Relaxed structures: Sc2GeAt2

In Sc2GeAt2, every At atom was replaced by Cl, Br or I. Each began in the structure of Sc2GeAt2, and the atoms and the lattice relaxed within its symmetry.

Sc2GeCl2 (R-3m), relaxed in rev-vdW-DF2 (VASP):
{"group": "R-3m", "cell": {"a": 3.741, "c": 27.382}, "sites": [["Cl", "6c", 0, 0, 0.2204], ["Ge", "3a", 0, 0, 0], ["Sc", "6c", 0, 0, 0.3911]]}

Sc2GeBr2 (R-3m), relaxed in rev-vdW-DF2 (VASP):
{"group": "R-3m", "cell": {"a": 3.836, "c": 28.721}, "sites": [["Br", "6c", 0, 0, 0.2215], ["Ge", "3a", 0, 0, 0], ["Sc", "6c", 0, 0, 0.3866]]}

Sc2GeI2 (R-3m), relaxed in rev-vdW-DF2 (VASP):
{"group": "R-3m", "cell": {"a": 3.981, "c": 30.494}, "sites": [["Ge", "3a", 0, 0, 0], ["I", "6c", 0, 0, 0.2232], ["Sc", "6c", 0, 0, 0.3812]]}

Sc2GeI2 (R-3m), held on the lattice of Sc2GeAt2, relaxed in r2SCAN+D3(BJ) (VASP):
{"group": "R-3m", "cell": {"a": 4.052, "c": 31.31}, "sites": [["Ge", "3a", 0, 0, 0], ["I", "6c", 0, 0, 0.2268], ["Sc", "6c", 0, 0, 0.3794]]}

Sc2GeI2 (R-3m), held on the lattice of Sc2GeAt2, relaxed in rev-vdW-DF2 (VASP):
{"group": "R-3m", "cell": {"a": 4.04, "c": 31.25}, "sites": [["Ge", "3a", 0, 0, 0], ["I", "6c", 0, 0, 0.2264], ["Sc", "6c", 0, 0, 0.3797]]}
